Relaxed structures: Fddd TiSi2(001) on P42/mnm SnO2(100)

4 cells of TiSi2(001) on 5 of SnO2(100), with [100] along [010]; the film is strained by −0.5% and −2.6% in the plane and +0.9% along its normal. The learned potential PET-MAD placed the film on the substrate, for up to three pairs of terminations. DFT then relaxed up to 6 Å on each side of the interface, with the rest of the substrate held and the rest of the film rigid, and the same atoms of each slab alone.

The interface (80 O, 48 Si, 40 Sn and 24 Ti atoms), relaxed in r2SCAN+rVV10:
192
Lattice="0 4.7519 0 -16.0241 0 0 0 0 44.8" pbc="T T F"
O -12.82 1.725 6.822
O -9.615 1.725 6.822
O -6.41 1.725 6.822
O -3.206 1.725 6.822
O -0.001 1.725 6.822
Sn -14.423 2.321 7.856
Sn -11.218 2.321 7.856
Sn -8.013 2.321 7.856
Sn -4.808 2.321 7.856
Sn -1.603 2.321 7.856
O -12.819 3.425 8.715
O -9.614 3.425 8.715
O -6.41 3.425 8.715
O -3.205 3.425 8.715
O 0 3.425 8.715
O -14.423 0.973 9.373
O -11.218 0.973 9.373
O -8.013 0.973 9.373
O -4.809 0.973 9.373
O -1.604 0.973 9.373
Sn -12.821 0.005 10.258
Sn -9.616 0.005 10.258
Sn -6.411 0.005 10.258
Sn -3.206 0.005 10.258
Sn -0.001 0.005 10.258
O -14.423 3.822 11.165
O -11.218 3.822 11.165
O -8.013 3.822 11.165
O -4.809 3.822 11.165
O -1.604 3.822 11.165
O -12.819 1.451 11.717
O -9.614 1.451 11.717
O -6.41 1.451 11.717
O -3.205 1.451 11.717
O 0 1.451 11.717
Sn -14.422 2.376 12.63
Sn -11.217 2.376 12.63
Sn -8.012 2.376 12.63
Sn -4.807 2.376 12.63
Sn -1.602 2.376 12.63
O -12.819 3.3 13.553
O -9.614 3.3 13.553
O -6.41 3.3 13.553
O -3.205 3.3 13.553
O 0 3.3 13.553
O -14.422 0.923 14.082
O -11.217 0.923 14.082
O -8.012 0.923 14.082
O -4.807 0.923 14.082
O -1.602 0.923 14.082
Sn -12.819 0 15.006
Sn -9.614 0 15.006
Sn -6.41 0 15.006
Sn -3.205 0 15.006
Sn 0 0 15.006
O -14.422 3.828 15.929
O -11.217 3.828 15.929
O -8.012 3.828 15.929
O -4.807 3.828 15.929
O -1.602 3.828 15.929
O -12.819 1.452 16.458
O -9.614 1.452 16.458
O -6.41 1.452 16.458
O -3.205 1.452 16.458
O 0 1.452 16.458
Sn -14.422 2.376 17.381
Sn -11.217 2.376 17.381
Sn -8.012 2.376 17.381
Sn -4.807 2.376 17.381
Sn -1.602 2.376 17.381
O -12.819 3.3 18.305
O -9.614 3.3 18.305
O -6.41 3.3 18.305
O -3.205 3.3 18.305
O 0 3.3 18.305
O -14.422 0.923 18.834
O -11.217 0.923 18.834
O -8.012 0.923 18.834
O -4.807 0.923 18.834
O -1.602 0.923 18.834
Sn -12.819 0 19.758
Sn -9.614 0 19.758
Sn -6.41 0 19.758
Sn -3.205 0 19.758
Sn 0 0 19.758
O -14.413 3.844 20.706
O -11.223 3.835 20.713
O -8.011 3.843 20.694
O -4.815 3.836 20.675
O -1.591 3.838 20.682
O -16.015 1.466 21.202
O -9.62 1.452 21.212
O -6.401 1.451 21.208
O -3.202 1.45 21.183
O -12.808 1.44 21.268
Sn -14.42 2.394 22.145
Sn -8.001 2.366 22.101
Sn -4.791 2.387 22.104
Sn -1.606 2.369 22.105
Sn -11.209 2.371 22.167
O -3.194 3.311 22.999
O -9.591 3.27 23.069
O -6.407 3.283 23.086
O -0.011 3.274 23.101
O -12.815 3.276 23.181
O -14.482 0.916 23.573
O -1.627 0.942 23.592
O -7.987 0.96 23.601
O -4.773 0.956 23.571
O -11.089 0.877 23.657
Sn -0.044 0.029 24.506
Sn -6.359 0.051 24.498
Sn -12.788 0.118 24.572
Sn -9.497 4.673 24.56
Sn -3.21 4.738 24.556
O -3.355 1.848 25.992
O -11.738 3.124 25.962
O -0.793 2.195 26.456
O -6.636 2.727 26.589
O -14.448 2.872 26.573
Si -2.229 1.611 27.249
Ti -12.639 1.686 27.251
Ti -8.674 3.999 27.346
Si -11.336 4.078 27.304
Si -10.03 1.507 27.443
Si -15.437 1.741 27.434
Ti -4.769 1.732 27.405
Ti -0.763 4.069 27.387
Si -7.614 1.562 27.469
Si -5.845 4.085 27.469
Si -13.81 4.201 27.52
Si -3.406 4.151 27.479
Ti -14.764 0.531 29.502
Si -11.996 0.519 29.535
Si -9.378 0.456 29.531
Ti -6.697 0.457 29.527
Si -1.432 0.524 29.517
Si -8.011 2.841 29.526
Si -13.387 2.867 29.509
Ti -10.698 2.87 29.495
Ti -2.711 2.86 29.496
Si -0.054 2.906 29.515
Si -4.008 0.501 29.56
Si -5.397 2.858 29.59
Si -14.004 1.683 31.65
Si -1.997 4.059 31.649
Si -11.418 1.686 31.652
Ti -8.71 1.674 31.66
Si -6.01 1.664 31.678
Si -3.403 1.695 31.675
Ti -0.691 1.684 31.655
Si -10.014 4.039 31.667
Si -7.414 4.048 31.668
Si -15.42 4.064 31.654
Ti -12.714 4.059 31.654
Ti -4.707 4.053 31.682
Si -16.013 0.486 33.783
Si -13.421 0.5 33.783
Ti -10.71 0.492 33.785
Si -8.001 0.486 33.783
Si -5.409 0.5 33.783
Ti -2.698 0.492 33.785
Ti -14.716 2.868 33.785
Si -12.007 2.862 33.783
Si -9.415 2.876 33.783
Ti -6.704 2.868 33.785
Si -3.995 2.862 33.783
Si -1.403 2.876 33.783
Si -15.417 1.669 35.909
Ti -12.718 1.684 35.916
Si -10.02 1.699 35.907
Si -7.405 1.669 35.909
Ti -4.706 1.684 35.916
Si -2.007 1.699 35.907
Si -11.411 4.045 35.909
Si -3.399 4.045 35.909
Si -14.026 4.075 35.907
Ti -8.712 4.06 35.916
Si -6.013 4.075 35.907
Ti -0.7 4.06 35.916
Si -11.998 0.426 38.017
Si -3.986 0.426 38.017
Si -9.432 0.566 38.017
Si -1.42 0.566 38.017
Si -16.004 2.802 38.017
Si -7.992 2.802 38.017
Si -13.438 2.942 38.017
Si -5.426 2.942 38.017
Ti -14.719 0.496 38.069
Ti -6.707 0.496 38.069
Ti -10.713 2.872 38.069
Ti -2.701 2.872 38.069

The strained slab of Fddd TiSi2(001) alone (48 Si and 24 Ti atoms), relaxed in r2SCAN+rVV10:
72
Lattice="0 4.7519 0 -16.0241 0 0 0 0 24" pbc="T T F"
Ti -12.626 1.684 6.629
Ti -4.614 1.684 6.629
Ti -8.62 4.06 6.629
Ti -0.608 4.06 6.629
Si -15.344 1.711 6.665
Si -9.908 1.658 6.665
Si -7.332 1.711 6.665
Si -1.896 1.658 6.665
Si -13.914 4.034 6.665
Si -5.902 4.034 6.665
Si -11.338 4.087 6.665
Si -3.326 4.087 6.665
Ti -14.629 0.496 8.796
Si -11.921 0.498 8.799
Si -9.324 0.494 8.799
Ti -6.617 0.496 8.796
Si -3.909 0.498 8.799
Si -1.312 0.494 8.799
Si -15.928 2.874 8.799
Si -13.33 2.87 8.799
Ti -10.623 2.872 8.796
Si -7.915 2.874 8.799
Si -5.318 2.87 8.799
Ti -2.611 2.872 8.796
Si -13.926 1.679 10.94
Si -11.324 1.689 10.94
Ti -8.619 1.684 10.932
Si -5.914 1.679 10.94
Si -3.312 1.689 10.94
Ti -0.607 1.684 10.932
Si -15.331 4.065 10.94
Ti -12.625 4.06 10.932
Si -9.92 4.055 10.94
Si -7.319 4.065 10.94
Ti -4.613 4.06 10.932
Si -1.908 4.055 10.94
Si -15.923 0.489 13.055
Si -13.332 0.503 13.055
Ti -10.621 0.495 13.057
Si -7.911 0.489 13.055
Si -5.32 0.503 13.055
Ti -2.609 0.495 13.057
Ti -14.627 2.872 13.057
Si -11.917 2.865 13.055
Si -9.326 2.879 13.055
Ti -6.615 2.872 13.057
Si -3.905 2.865 13.055
Si -1.314 2.879 13.055
Si -15.327 1.672 15.181
Ti -12.629 1.687 15.188
Si -9.93 1.702 15.179
Si -7.315 1.672 15.181
Ti -4.617 1.687 15.188
Si -1.918 1.702 15.179
Si -11.321 4.048 15.181
Si -3.309 4.048 15.181
Si -13.936 4.078 15.179
Ti -8.623 4.063 15.188
Si -5.924 4.078 15.179
Ti -0.611 4.063 15.188
Si -11.909 0.429 17.288
Si -3.897 0.429 17.288
Ti -14.63 0.499 17.341
Ti -6.618 0.499 17.341
Si -9.342 0.57 17.288
Si -1.33 0.57 17.288
Si -15.915 2.805 17.288
Si -7.903 2.805 17.288
Si -13.348 2.946 17.288
Ti -10.624 2.875 17.341
Si -5.336 2.946 17.288
Ti -2.612 2.875 17.341
